Relaxed structures from a DFT study of Ni at the Σ19 (116)[1-10] symmetric tilt grain boundary in bcc Mo

They can include metastable forms and reference structures, such as a clean host or a free molecule. Learned potentials proposed many of the starting structures, and made any amorphous part.

A periodic cell (Mo107Ni), relaxed in r2SCAN with the first 14 atoms held:
108
Lattice="4.4559 6.867 0 -4.4559 6.867 0 0 0 28.1963" pbc="T T T"
Mo 1.114 2.808 0.49
Mo -1.114 4.983 0.503
Mo 1.114 9.675 0.49
Mo -1.114 11.85 0.503
Mo -3.342 7.111 1.03
Mo 1.114 7.111 1.03
Mo -1.114 2.448 1.872
Mo -1.114 9.315 1.872
Mo -1.114 6.894 26.593
Mo 3.342 6.894 26.593
Mo 1.114 4.845 27.133
Mo 1.114 11.712 27.133
Mo -1.114 2.544 27.307
Mo -1.114 9.411 27.307
Mo 1.114 4.705 2.214
Mo 1.114 11.572 2.214
Mo -1.114 6.815 2.656
Mo 3.342 6.814 2.658
Mo 1.114 2.095 3.337
Mo 1.114 8.962 3.337
Mo -1.114 4.306 3.756
Mo -1.114 11.175 3.754
Mo -3.343 6.464 4.251
Mo 1.114 6.464 4.251
Mo -1.114 1.757 4.828
Mo -1.113 8.626 4.829
Mo 1.114 3.944 5.31
Mo 1.114 10.811 5.31
Mo -1.113 6.118 5.793
Mo 3.342 6.115 5.799
Mo -3.342 8.274 6.349
Mo 1.115 8.274 6.349
Mo -1.113 10.455 6.847
Mo -1.114 3.584 6.85
Mo -3.342 5.758 7.352
Mo 1.114 5.758 7.352
Mo -1.113 7.917 7.894
Mo 3.342 7.914 7.901
Mo 1.116 3.228 8.391
Mo 1.112 10.096 8.391
Mo -1.113 5.403 8.875
Mo 3.342 5.4 8.912
Mo -3.343 7.569 9.433
Mo 1.117 7.569 9.433
Mo -1.113 2.869 9.943
Mo -1.113 9.74 9.935
Mo 1.113 5.067 10.402
Mo 1.116 11.933 10.403
Mo -1.113 7.219 10.976
Mo 3.343 7.205 11.017
Mo 1.124 2.495 11.475
Mo 1.107 9.362 11.476
Mo -1.113 4.75 11.864
Mo -1.113 11.578 11.975
Mo -3.342 6.885 12.582
Mo 1.116 6.884 12.584
Mo -1.114 2.072 13.037
Mo -1.113 8.944 13.033
Mo 1.147 4.393 13.302
Mo 1.081 11.263 13.302
Mo 1.161 1.96 14.62
Mo -1.113 4.057 14.592
Mo 1.069 8.828 14.621
Ni -1.113 10.896 14.644
Mo 3.342 6.605 14.784
Mo -1.115 6.65 15.087
Mo 1.117 4.425 15.935
Mo 1.112 11.29 15.936
Mo -1.114 2.144 16.25
Mo -1.114 9.024 16.256
Mo -3.35 6.921 16.652
Mo 1.121 6.922 16.654
Mo -1.114 11.627 17.282
Mo -1.114 4.79 17.396
Mo 1.114 2.557 17.796
Mo 1.113 9.424 17.796
Mo -1.114 7.27 18.288
Mo 3.341 7.26 18.259
Mo 1.115 5.118 18.859
Mo 1.114 11.985 18.859
Mo -1.114 2.931 19.334
Mo -1.114 9.804 19.34
Mo -3.345 7.628 19.817
Mo 1.117 7.628 19.817
Mo 3.342 5.469 20.35
Mo -1.114 5.475 20.383
Mo 1.117 3.303 20.881
Mo 1.111 10.17 20.881
Mo -1.114 7.994 21.371
Mo 3.341 7.992 21.366
Mo -3.343 5.841 21.927
Mo 1.115 5.841 21.927
Mo -1.114 3.664 22.415
Mo -1.115 10.534 22.416
Mo -3.342 8.358 22.913
Mo 1.114 8.359 22.913
Mo 3.342 6.192 23.447
Mo -1.113 6.195 23.453
Mo 1.113 4.034 23.975
Mo 1.115 10.901 23.976
Mo -1.114 1.83 24.41
Mo -1.114 8.7 24.408
Mo -3.342 6.558 25.029
Mo 1.115 6.558 25.029
Mo -1.113 4.421 25.506
Mo -1.113 11.29 25.507
Mo 1.114 2.181 25.916
Mo 1.114 9.047 25.916

A periodic cell (Mo107Ni), relaxed in r2SCAN with the first 14 atoms held:
108
Lattice="4.4559 6.867 0 -4.4559 6.867 0 0 0 28.1963" pbc="T T T"
Mo 1.114 2.808 0.49
Mo -1.114 4.983 0.503
Mo 1.114 9.675 0.49
Mo -1.114 11.85 0.503
Mo -3.342 7.111 1.03
Mo 1.114 7.111 1.03
Mo -1.114 2.448 1.872
Mo -1.114 9.315 1.872
Mo -1.114 6.894 26.593
Mo 3.342 6.894 26.593
Mo 1.114 4.845 27.133
Mo 1.114 11.712 27.133
Mo -1.114 2.544 27.307
Mo -1.114 9.411 27.307
Mo 1.115 4.685 2.218
Mo 1.115 11.55 2.218
Mo -1.113 6.789 2.653
Mo 3.342 6.789 2.653
Mo 1.115 2.053 3.332
Mo 1.115 8.916 3.33
Mo -1.115 4.262 3.754
Mo -1.112 11.129 3.754
Mo -3.341 6.41 4.247
Mo 1.115 6.407 4.252
Mo -1.113 8.554 4.822
Mo 3.343 8.555 4.822
Mo 1.116 3.868 5.306
Mo 1.116 10.731 5.308
Mo -1.111 6.033 5.788
Mo 3.343 6.033 5.788
Mo -3.34 8.177 6.348
Mo 1.116 8.176 6.35
Mo -1.11 3.485 6.84
Mo -1.115 10.352 6.84
Mo -3.34 5.651 7.333
Mo 1.116 5.643 7.363
Mo -1.108 7.797 7.894
Mo 3.341 7.797 7.894
Mo 1.116 3.103 8.381
Mo 1.116 9.965 8.387
Mo -1.109 5.275 8.866
Mo 3.341 5.275 8.867
Mo -3.339 7.42 9.414
Mo 1.117 7.409 9.436
Mo -1.113 2.705 9.924
Mo -1.109 9.571 9.924
Mo 1.116 11.796 10.326
Mo 1.116 4.899 10.443
Mo -1.1 7.046 11.032
Mo 3.333 7.046 11.032
Mo 1.117 2.272 11.438
Mo 1.117 9.121 11.475
Mo -1.104 4.568 11.806
Mo -1.12 11.436 11.807
Mo -3.339 6.751 12.577
Mo -1.088 1.998 13.059
Ni 1.115 4.043 13.098
Mo -1.135 8.863 13.06
Mo 1.116 11.02 13.138
Mo 1.118 6.613 13.245
Mo -1.069 4.286 14.436
Mo -1.155 11.151 14.435
Mo 1.115 1.983 14.648
Mo 1.116 8.918 14.676
Mo -1.104 6.794 15.08
Mo 3.333 6.793 15.075
Mo 1.116 4.599 15.761
Mo 1.115 11.503 15.882
Mo -1.104 2.376 16.243
Mo -1.121 9.243 16.243
Mo -3.34 7.102 16.733
Mo 1.115 7.098 16.672
Mo -1.111 4.943 17.325
Mo -1.113 11.811 17.325
Mo 1.115 2.741 17.784
Mo 1.115 9.606 17.784
Mo -1.111 7.434 18.27
Mo 3.341 7.434 18.269
Mo 1.115 5.262 18.809
Mo -3.341 5.264 18.854
Mo -1.11 3.08 19.327
Mo -1.115 9.947 19.327
Mo -3.341 7.764 19.83
Mo 1.115 7.763 19.819
Mo -1.112 5.595 20.362
Mo 3.342 5.595 20.362
Mo 1.115 3.42 20.875
Mo 1.115 10.285 20.874
Mo -1.111 8.102 21.366
Mo 3.341 8.102 21.366
Mo -3.341 5.941 21.924
Mo 1.115 5.938 21.916
Mo -1.113 3.759 22.41
Mo -1.113 10.626 22.41
Mo -3.341 8.445 22.911
Mo 1.115 8.444 22.911
Mo -1.112 6.267 23.449
Mo 3.342 6.267 23.45
Mo 1.115 4.099 23.972
Mo 1.115 10.963 23.971
Mo -1.112 1.888 24.405
Mo -1.114 8.755 24.405
Mo -3.341 6.597 25.032
Mo 1.115 6.597 25.029
Mo -1.113 4.456 25.508
Mo -1.114 11.322 25.508
Mo 1.114 2.212 25.914
Mo 1.114 9.081 25.914

A periodic cell (Mo108Ni), relaxed in r2SCAN with the first 14 atoms held:
109
Lattice="4.4559 6.867 0 -4.4559 6.867 0 0 0 28.1963" pbc="T T T"
Mo 1.114 2.808 0.49
Mo -1.114 4.983 0.503
Mo 1.114 9.675 0.49
Mo -1.114 11.85 0.503
Mo -3.342 7.111 1.03
Mo 1.114 7.111 1.03
Mo -1.114 2.448 1.872
Mo -1.114 9.315 1.872
Mo -1.114 6.894 26.593
Mo 3.342 6.894 26.593
Mo 1.114 4.845 27.133
Mo 1.114 11.712 27.133
Mo -1.114 2.544 27.307
Mo -1.114 9.411 27.307
Mo 1.113 4.697 2.188
Mo 1.113 11.565 2.189
Mo -1.116 6.801 2.623
Mo 3.34 6.8 2.623
Mo 1.113 2.07 3.303
Mo 1.113 8.938 3.302
Mo -1.116 4.288 3.721
Mo -1.116 11.155 3.721
Mo -3.344 6.438 4.208
Mo 1.111 6.438 4.205
Mo -1.115 1.724 4.784
Mo -1.116 8.59 4.784
Mo 1.112 3.909 5.253
Mo 1.112 10.776 5.254
Mo -1.117 6.078 5.735
Mo 3.34 6.077 5.734
Mo -3.345 8.227 6.284
Mo 1.111 8.23 6.275
Mo -1.117 3.531 6.782
Mo -1.117 10.398 6.782
Mo -3.345 5.701 7.276
Mo 1.111 5.705 7.268
Mo -1.119 7.854 7.818
Mo 3.341 7.854 7.818
Mo 1.11 3.16 8.304
Mo 1.111 10.031 8.308
Mo -1.119 5.336 8.792
Mo 3.34 5.336 8.792
Mo -3.345 7.493 9.333
Mo 1.111 7.509 9.298
Mo -1.119 2.787 9.85
Mo -1.116 9.654 9.85
Mo 1.111 4.979 10.262
Mo 1.11 11.852 10.3
Mo -1.123 7.129 10.891
Mo 3.344 7.129 10.891
Mo 1.111 2.359 11.36
Mo 1.111 9.279 11.382
Mo -1.124 4.611 11.766
Mo -1.111 11.478 11.767
Mo 1.106 6.824 12.278
Mo -3.344 6.804 12.478
Mo -1.129 2.018 13.034
Mo -1.107 8.887 13.036
Mo 1.11 4.18 13.111
Mo 1.111 11.156 13.203
Ni 1.131 6.188 14.527
Mo 1.114 1.898 14.569
Mo -1.084 4.149 14.574
Mo 1.114 8.801 14.611
Mo -1.148 11.018 14.574
Mo -1.211 6.706 15.227
Mo 3.451 6.708 15.227
Mo 1.114 11.326 15.978
Mo 1.111 4.342 16.05
Mo -1.118 2.21 16.316
Mo -1.11 9.078 16.315
Mo -3.341 6.963 16.829
Mo 1.113 6.982 16.913
Mo -1.117 11.669 17.45
Mo -1.113 4.802 17.451
Mo 1.114 2.578 17.902
Mo 1.113 9.473 17.87
Mo -1.112 7.306 18.374
Mo 3.34 7.306 18.374
Mo 1.114 12.008 18.941
Mo 1.114 5.141 18.955
Mo -1.118 2.96 19.416
Mo -1.109 9.827 19.416
Mo -3.342 7.657 19.914
Mo 1.114 7.66 19.93
Mo -1.115 5.498 20.446
Mo 3.344 5.498 20.446
Mo 1.114 10.192 20.946
Mo 1.114 3.327 20.951
Mo -1.116 8.017 21.437
Mo 3.344 8.017 21.437
Mo -3.342 5.862 21.988
Mo 1.114 5.865 21.99
Mo -1.114 3.687 22.473
Mo -1.114 10.554 22.473
Mo -3.342 8.38 22.967
Mo 1.114 8.382 22.973
Mo -1.113 6.212 23.496
Mo 3.343 6.212 23.496
Mo 1.115 4.051 24.017
Mo 1.115 10.917 24.014
Mo -1.113 1.843 24.442
Mo -1.114 8.71 24.443
Mo -3.341 6.567 25.064
Mo 1.115 6.567 25.063
Mo -1.113 4.432 25.535
Mo -1.113 11.299 25.534
Mo 1.114 2.189 25.941
Mo 1.114 9.056 25.942

A periodic cell (Mo108Ni), relaxed in r2SCAN with the first 14 atoms held:
109
Lattice="4.4559 6.867 0 -4.4559 6.867 0 0 0 28.1963" pbc="T T T"
Mo 1.114 2.808 0.49
Mo -1.114 4.983 0.503
Mo 1.114 9.675 0.49
Mo -1.114 11.85 0.503
Mo -3.342 7.111 1.03
Mo 1.114 7.111 1.03
Mo -1.114 2.448 1.872
Mo -1.114 9.315 1.872
Mo -1.114 6.894 26.593
Mo 3.342 6.894 26.593
Mo 1.114 4.845 27.133
Mo 1.114 11.712 27.133
Mo -1.114 2.544 27.307
Mo -1.114 9.411 27.307
Mo 1.114 4.694 2.189
Mo 1.114 11.561 2.189
Mo -1.114 6.796 2.62
Mo 3.341 6.795 2.621
Mo 1.113 2.061 3.302
Mo 1.114 8.928 3.302
Mo -1.115 4.279 3.719
Mo -1.115 11.147 3.717
Mo -3.343 6.426 4.207
Mo 1.114 6.427 4.207
Mo -1.114 8.576 4.779
Mo 3.342 8.578 4.776
Mo 1.114 3.892 5.252
Mo 1.114 10.759 5.252
Mo -1.114 6.059 5.731
Mo 3.342 6.062 5.728
Mo -3.341 8.207 6.283
Mo 1.112 8.207 6.283
Mo -1.114 3.511 6.781
Mo -1.114 10.38 6.773
Mo -3.34 5.682 7.271
Mo 1.112 5.682 7.271
Mo -1.114 7.829 7.809
Mo 3.342 7.833 7.801
Mo 1.109 3.132 8.305
Mo 1.119 9.999 8.305
Mo -1.114 5.307 8.791
Mo 3.342 5.305 8.772
Mo -3.344 7.465 9.334
Mo 1.118 7.464 9.334
Mo -1.113 9.597 9.813
Mo -1.113 2.764 9.854
Mo 1.116 4.954 10.279
Mo 1.113 11.821 10.279
Mo 3.343 7.114 10.816
Mo -1.113 7.104 10.881
Mo 1.105 2.353 11.397
Mo 1.125 9.22 11.398
Mo -1.113 11.329 11.677
Mo -1.114 4.608 11.778
Mo -3.273 6.815 12.443
Mo 1.045 6.815 12.442
Mo -1.114 2.008 13.064
Mo -1.113 8.842 13.1
Mo 1.138 4.262 13.17
Ni 3.341 6.248 13.232
Mo 1.091 11.129 13.17
Mo 1.111 1.944 14.642
Mo -1.113 4.158 14.557
Mo 1.12 8.811 14.643
Mo -1.113 10.975 14.603
Mo -1.114 6.689 15.201
Mo 3.345 6.691 15.48
Mo 1.112 4.463 15.983
Mo 1.118 11.33 15.984
Mo -1.113 9.089 16.338
Mo -1.113 2.264 16.351
Mo -3.325 6.986 16.826
Mo 1.098 6.986 16.825
Mo -1.113 4.83 17.437
Mo -1.113 11.691 17.472
Mo 1.116 2.627 17.875
Mo 1.114 9.494 17.875
Mo -1.113 7.334 18.377
Mo 3.343 7.349 18.432
Mo -3.338 5.17 18.943
Mo 1.113 5.17 18.943
Mo -1.113 2.988 19.42
Mo -1.112 9.852 19.419
Mo -3.337 7.678 19.91
Mo 1.112 7.678 19.91
Mo -1.113 5.516 20.446
Mo 3.343 5.52 20.456
Mo 1.115 3.343 20.946
Mo 1.115 10.21 20.946
Mo -1.113 8.036 21.44
Mo 3.343 8.039 21.454
Mo -3.34 5.881 21.987
Mo 1.114 5.881 21.988
Mo -1.113 3.704 22.474
Mo -1.113 10.57 22.475
Mo -3.34 8.394 22.965
Mo 1.114 8.394 22.965
Mo -1.112 6.224 23.497
Mo 3.344 6.224 23.5
Mo 1.115 4.06 24.013
Mo 1.115 10.927 24.014
Mo -1.113 1.854 24.446
Mo -1.113 8.72 24.444
Mo -3.341 6.574 25.063
Mo 1.115 6.574 25.063
Mo -1.113 4.439 25.536
Mo -1.113 11.305 25.537
Mo 1.115 2.194 25.94
Mo 1.114 9.061 25.94

A periodic cell (Mo107Ni), relaxed in r2SCAN with the first 14 atoms held:
108
Lattice="4.4559 6.867 0 -4.4559 6.867 0 0 0 28.1963" pbc="T T T"
Mo 1.114 2.808 0.49
Mo -1.114 4.983 0.503
Mo 1.114 9.675 0.49
Mo -1.114 11.85 0.503
Mo -3.342 7.111 1.03
Mo 1.114 7.111 1.03
Mo -1.114 2.448 1.872
Mo -1.114 9.315 1.872
Mo -1.114 6.894 26.593
Mo 3.342 6.894 26.593
Mo 1.114 4.845 27.133
Mo 1.114 11.712 27.133
Mo -1.114 2.544 27.307
Mo -1.114 9.411 27.307
Mo 1.114 4.723 2.212
Mo 1.114 11.59 2.214
Mo -1.114 6.839 2.654
Mo 3.341 6.838 2.654
Mo 1.113 2.137 3.344
Mo 1.114 9.005 3.343
Mo -1.114 4.354 3.751
Mo -1.115 11.221 3.751
Mo -3.343 6.517 4.254
Mo 1.113 6.518 4.255
Mo -1.114 1.825 4.83
Mo -1.115 8.692 4.83
Mo 1.114 4.017 5.314
Mo 1.114 10.882 5.314
Mo -1.113 6.197 5.794
Mo 3.341 6.196 5.794
Mo -3.342 8.366 6.356
Mo 1.114 8.365 6.357
Mo -1.114 3.689 6.846
Mo -1.115 10.555 6.846
Mo -3.342 5.867 7.36
Mo 1.113 5.864 7.368
Mo -1.113 8.039 7.889
Mo 3.34 8.039 7.889
Mo 1.114 3.354 8.401
Mo 1.113 10.219 8.401
Mo -1.113 5.537 8.893
Mo 3.341 5.537 8.893
Mo -3.342 7.706 9.439
Mo 1.114 7.706 9.451
Mo -1.112 3.026 9.933
Mo -1.116 9.893 9.933
Mo -3.342 5.212 10.415
Mo 1.114 5.211 10.46
Mo -1.112 7.386 10.994
Mo 3.34 7.386 10.993
Mo 1.114 2.691 11.489
Mo 1.114 9.556 11.486
Mo -1.112 4.901 11.931
Mo -1.117 11.768 11.931
Mo -3.342 7.06 12.544
Mo 1.114 7.062 12.609
Mo -1.107 2.337 13.019
Mo -1.122 9.204 13.018
Mo 1.114 11.459 13.375
Mo 1.114 4.568 13.497
Mo -1.112 6.769 14.201
Mo 3.342 6.77 14.197
Mo 1.115 1.96 14.644
Mo 1.114 8.91 14.606
Mo -1.059 4.252 14.816
Mo -1.168 11.12 14.816
Mo 1.111 6.643 16.049
Mo 1.114 11.095 16.111
Mo -1.103 2.028 16.215
Ni 1.114 4.068 16.175
Mo -1.127 8.898 16.216
Mo -3.344 6.812 16.717
Mo -1.11 4.648 17.436
Mo -1.12 11.514 17.437
Mo 1.113 2.34 17.849
Mo 1.113 9.209 17.802
Mo -1.094 7.116 18.236
Mo 3.32 7.115 18.236
Mo 1.113 4.971 18.823
Mo 1.113 11.873 18.942
Mo -1.118 2.783 19.336
Mo -1.113 9.651 19.336
Mo 1.113 7.489 19.834
Mo -3.343 7.501 19.861
Mo -1.11 5.355 20.384
Mo 3.338 5.356 20.385
Mo 1.113 3.196 20.897
Mo 1.113 10.058 20.889
Mo -1.111 7.884 21.361
Mo 3.338 7.884 21.36
Mo -3.342 5.748 21.949
Mo 1.113 5.74 21.919
Mo -1.112 3.575 22.418
Mo -1.116 10.442 22.418
Mo -3.342 8.278 22.921
Mo 1.113 8.276 22.919
Mo -1.113 6.123 23.456
Mo 3.341 6.123 23.457
Mo 1.113 3.972 23.98
Mo 1.114 10.836 23.978
Mo -1.116 1.773 24.411
Mo -1.114 8.64 24.411
Mo -3.342 6.518 25.033
Mo 1.114 6.513 25.027
Mo -1.115 4.385 25.503
Mo -1.113 11.252 25.503
Mo 1.114 2.15 25.922
Mo 1.114 9.013 25.926

A periodic cell (Mo107Ni), relaxed in r2SCAN with the first 14 atoms held:
108
Lattice="4.4559 6.867 0 -4.4559 6.867 0 0 0 28.1963" pbc="T T T"
Mo 1.114 2.808 0.49
Mo -1.114 4.983 0.503
Mo 1.114 9.675 0.49
Mo -1.114 11.85 0.503
Mo -3.342 7.111 1.03
Mo 1.114 7.111 1.03
Mo -1.114 2.448 1.872
Mo -1.114 9.315 1.872
Mo -1.114 6.894 26.593
Mo 3.342 6.894 26.593
Mo 1.114 4.845 27.133
Mo 1.114 11.712 27.133
Mo -1.114 2.544 27.307
Mo -1.114 9.411 27.307
Mo 1.112 4.682 2.21
Mo 1.115 11.549 2.21
Mo -1.115 6.786 2.645
Mo 3.341 6.782 2.648
Mo 1.112 2.043 3.322
Mo 1.115 8.911 3.322
Mo -1.114 11.123 3.744
Mo -1.114 4.255 3.75
Mo -3.344 6.399 4.239
Mo 1.115 6.399 4.238
Mo -1.114 8.545 4.813
Mo 3.342 8.542 4.814
Mo 1.116 3.858 5.292
Mo 1.112 10.725 5.291
Mo -1.114 6.023 5.769
Mo 3.342 6.018 5.797
Mo -3.341 8.166 6.329
Mo 1.114 8.166 6.329
Mo -1.114 3.464 6.827
Mo -1.113 10.34 6.819
Mo -3.341 5.633 7.326
Mo 1.114 5.633 7.325
Mo -1.113 7.778 7.863
Mo 3.342 7.764 7.887
Mo 1.117 3.073 8.364
Mo 1.111 9.94 8.364
Mo -1.114 5.261 8.813
Mo 3.342 5.228 8.913
Mo -3.356 7.388 9.409
Mo 1.131 7.387 9.409
Mo -1.113 2.678 9.899
Mo -1.112 9.529 9.876
Mo 1.103 4.906 10.338
Mo 1.125 11.773 10.338
Mo -1.113 7.029 10.963
Mo 3.344 7.005 11.06
Mo 1.14 2.261 11.41
Mo 1.09 9.127 11.41
Ni -1.115 11.27 11.693
Mo -1.114 4.507 11.753
Mo -3.346 6.703 12.58
Mo 1.121 6.701 12.579
Mo -1.114 1.954 13.084
Mo 1.118 4.127 13.1
Mo -1.115 8.809 13.082
Mo 1.107 10.995 13.098
Mo -1.114 11.219 14.377
Mo -1.115 4.306 14.509
Mo 1.12 2.045 14.64
Mo 1.109 8.912 14.64
Mo -1.114 6.814 15.189
Mo 3.341 6.834 15.155
Mo 1.131 4.632 15.853
Mo 1.098 11.499 15.852
Mo -1.114 9.264 16.239
Mo -1.114 2.389 16.264
Mo -3.339 7.118 16.727
Mo 1.111 7.119 16.727
Mo -1.114 11.825 17.327
Mo -1.114 4.96 17.373
Mo 1.118 2.751 17.793
Mo 1.109 9.619 17.793
Mo -1.114 7.449 18.307
Mo 3.341 7.447 18.305
Mo -3.343 5.271 18.852
Mo 1.114 5.271 18.852
Mo -1.114 3.087 19.346
Mo -1.114 9.956 19.341
Mo -3.341 7.772 19.836
Mo 1.114 7.772 19.836
Mo -1.114 5.607 20.386
Mo 3.342 5.606 20.375
Mo 1.114 3.427 20.885
Mo 1.114 10.294 20.886
Mo -1.114 8.113 21.385
Mo 3.342 8.114 21.386
Mo -3.343 5.948 21.931
Mo 1.115 5.949 21.932
Mo -1.114 3.766 22.423
Mo -1.114 10.633 22.421
Mo -3.341 8.451 22.918
Mo 1.114 8.452 22.918
Mo -1.113 6.273 23.461
Mo 3.342 6.273 23.458
Mo 1.115 4.103 23.979
Mo 1.114 10.97 23.979
Mo -1.114 1.893 24.413
Mo -1.114 8.761 24.413
Mo -3.342 6.602 25.037
Mo 1.114 6.602 25.038
Mo -1.113 4.46 25.515
Mo -1.114 11.327 25.514
Mo 1.115 2.217 25.916
Mo 1.113 9.084 25.916

A periodic cell (Mo107Ni), relaxed in r2SCAN with the first 14 atoms held:
108
Lattice="4.4559 6.867 0 -4.4559 6.867 0 0 0 28.1963" pbc="T T T"
Mo 1.114 2.808 0.49
Mo -1.114 4.983 0.503
Mo 1.114 9.675 0.49
Mo -1.114 11.85 0.503
Mo -3.342 7.111 1.03
Mo 1.114 7.111 1.03
Mo -1.114 2.448 1.872
Mo -1.114 9.315 1.872
Mo -1.114 6.894 26.593
Mo 3.342 6.894 26.593
Mo 1.114 4.845 27.133
Mo 1.114 11.712 27.133
Mo -1.114 2.544 27.307
Mo -1.114 9.411 27.307
Mo 1.115 4.688 2.204
Mo 1.115 11.554 2.204
Mo -1.114 6.791 2.64
Mo 3.342 6.79 2.639
Mo 1.114 2.053 3.317
Mo 1.114 8.919 3.317
Mo -1.114 4.266 3.739
Mo -1.114 11.132 3.739
Mo -3.342 6.413 4.23
Mo 1.114 6.413 4.231
Mo -1.113 8.559 4.804
Mo 3.343 8.559 4.804
Mo 1.116 3.873 5.281
Mo 1.115 10.74 5.281
Mo -1.113 6.04 5.764
Mo 3.343 6.04 5.764
Mo -3.34 8.185 6.316
Mo 1.114 8.185 6.317
Mo -1.113 3.489 6.812
Mo -1.113 10.354 6.815
Mo -3.34 5.656 7.312
Mo 1.114 5.656 7.312
Mo -1.113 7.799 7.862
Mo 3.343 7.801 7.859
Mo 1.113 3.102 8.348
Mo 1.117 9.968 8.348
Mo -1.113 5.283 8.832
Mo 3.343 5.278 8.826
Mo -3.341 7.428 9.386
Mo 1.117 7.427 9.386
Mo -1.112 2.718 9.882
Mo -1.112 9.573 9.895
Mo 1.12 4.922 10.321
Mo 1.113 11.79 10.321
Mo -1.111 7.049 10.985
Mo 3.345 7.05 10.966
Mo 1.115 2.279 11.422
Mo 1.117 9.146 11.421
Mo -1.111 4.542 11.776
Mo -1.112 11.401 11.77
Mo -3.348 6.713 12.563
Mo 1.125 6.713 12.564
Mo -1.112 1.954 13.058
Mo -1.113 8.828 13.104
Mo 1.123 4.128 13.158
Mo 1.108 10.994 13.157
Mo -1.113 4.23 14.527
Mo -1.112 11.114 14.543
Mo 1.063 1.938 14.664
Mo 1.169 8.805 14.665
Mo -1.113 6.775 15.202
Ni 3.339 6.831 15.3
Mo 1.113 4.601 15.914
Mo 1.118 11.468 15.913
Mo -1.113 2.361 16.296
Mo -1.112 9.223 16.264
Mo -3.329 7.08 16.77
Mo 1.103 7.081 16.771
Mo -1.113 4.92 17.395
Mo -1.113 11.8 17.396
Mo 1.118 2.709 17.819
Mo 1.112 9.575 17.819
Mo -1.114 7.406 18.331
Mo 3.342 7.417 18.313
Mo -3.344 5.241 18.883
Mo 1.117 5.242 18.883
Mo -1.113 3.06 19.371
Mo -1.113 9.914 19.366
Mo -3.345 7.744 19.864
Mo 1.119 7.744 19.864
Mo -1.113 5.581 20.399
Mo 3.343 5.573 20.398
Mo 1.113 3.402 20.907
Mo 1.117 10.269 20.907
Mo -1.113 8.088 21.399
Mo 3.343 8.086 21.393
Mo -3.342 5.927 21.95
Mo 1.116 5.927 21.95
Mo -1.113 3.745 22.439
Mo -1.113 10.611 22.437
Mo -3.34 8.432 22.935
Mo 1.114 8.433 22.935
Mo -1.113 6.257 23.47
Mo 3.343 6.257 23.47
Mo 1.115 4.088 23.99
Mo 1.115 10.956 23.99
Mo -1.113 1.879 24.421
Mo -1.113 8.748 24.422
Mo -3.341 6.593 25.046
Mo 1.115 6.592 25.046
Mo -1.113 4.451 25.521
Mo -1.113 11.318 25.52
Mo 1.113 2.209 25.925
Mo 1.115 9.076 25.924

A slab (Mo107Ni), relaxed in r2SCAN with the first 14 atoms held:
108
Lattice="4.4559 6.867 0 -4.4559 6.867 0 0 0 39.98" pbc="T T F"
Mo -1.113 6.954 18.646
Mo 3.343 6.954 18.646
Mo 1.115 4.88 19.193
Mo 1.115 11.747 19.193
Mo -1.113 2.616 19.312
Mo -1.113 9.483 19.312
Mo 1.115 2.745 20.704
Mo -1.113 4.949 20.741
Mo 1.115 9.612 20.704
Mo -1.113 11.816 20.741
Mo -3.341 7.062 21.288
Mo 1.115 7.062 21.288
Mo -1.113 2.389 22.086
Mo -1.113 9.256 22.086
Mo -1.113 4.129 6.492
Ni -1.113 11.011 6.762
Mo 1.225 2.046 6.977
Mo 1.004 8.913 6.977
Mo -1.113 6.506 7.444
Mo 3.343 6.617 7.454
Mo 1.072 4.406 7.81
Mo 1.157 11.273 7.81
Mo -1.113 2.298 8.273
Mo -1.113 9.113 8.328
Mo -3.366 6.999 8.801
Mo 1.14 6.999 8.801
Mo -1.113 11.716 9.346
Mo -1.113 4.838 9.386
Mo 1.11 2.667 9.898
Mo 1.12 9.534 9.898
Mo -1.113 7.343 10.409
Mo 3.343 7.36 10.412
Mo -3.351 5.189 10.887
Mo 1.125 5.189 10.887
Mo -1.113 3.006 11.397
Mo -1.113 9.877 11.393
Mo -3.338 7.705 11.907
Mo 1.112 7.705 11.907
Mo -1.113 5.541 12.437
Mo 3.343 5.551 12.422
Mo 1.117 3.384 12.954
Mo 1.113 10.251 12.954
Mo -1.113 8.074 13.437
Mo 3.343 8.076 13.445
Mo -3.341 5.917 13.976
Mo 1.115 5.917 13.976
Mo -1.113 3.743 14.469
Mo -1.113 10.609 14.47
Mo -3.341 8.43 14.958
Mo 1.115 8.431 14.958
Mo -1.113 6.265 15.509
Mo 3.343 6.262 15.508
Mo 1.115 4.11 16.023
Mo 1.115 10.977 16.023
Mo -1.113 8.768 16.447
Mo -1.113 1.899 16.451
Mo -3.341 6.628 17.09
Mo 1.115 6.628 17.09
Mo -1.113 4.502 17.547
Mo -1.113 11.367 17.546
Mo 1.115 2.259 17.933
Mo 1.115 9.126 17.933
Mo 1.115 4.636 22.432
Mo 1.115 11.503 22.432
Mo -1.113 6.748 22.875
Mo 3.343 6.748 22.875
Mo 1.115 2.021 23.544
Mo 1.115 8.888 23.544
Mo -1.113 4.237 23.961
Mo -1.113 11.104 23.96
Mo -3.341 6.386 24.46
Mo 1.115 6.386 24.46
Mo -1.113 8.545 25.034
Mo 3.343 8.546 25.034
Mo 1.115 3.864 25.513
Mo 1.115 10.731 25.513
Mo -1.113 6.035 26.004
Mo 3.343 6.035 26.004
Mo -3.341 8.193 26.545
Mo 1.115 8.193 26.545
Mo -1.113 3.506 27.029
Mo -1.113 10.373 27.029
Mo -3.341 5.667 27.539
Mo 1.115 5.667 27.539
Mo -1.113 7.827 28.076
Mo 3.343 7.827 28.077
Mo 1.115 3.128 28.585
Mo 1.115 9.995 28.585
Mo -1.113 5.306 29.097
Mo 3.343 5.306 29.097
Mo -3.341 7.478 29.575
Mo 1.115 7.478 29.575
Mo -1.113 2.79 30.085
Mo -1.113 9.657 30.085
Mo 1.115 4.957 30.584
Mo 1.115 11.824 30.584
Mo -1.113 7.116 31.167
Mo 3.343 7.117 31.167
Mo 1.115 2.429 31.706
Mo 1.115 9.296 31.706
Mo -1.113 4.549 32.185
Mo -1.113 11.416 32.185
Mo -3.341 6.637 32.557
Mo 1.115 6.637 32.557
Mo -1.113 2.053 32.984
Mo -1.113 8.92 32.983
Mo 1.115 4.291 33.481
Mo 1.115 11.158 33.481
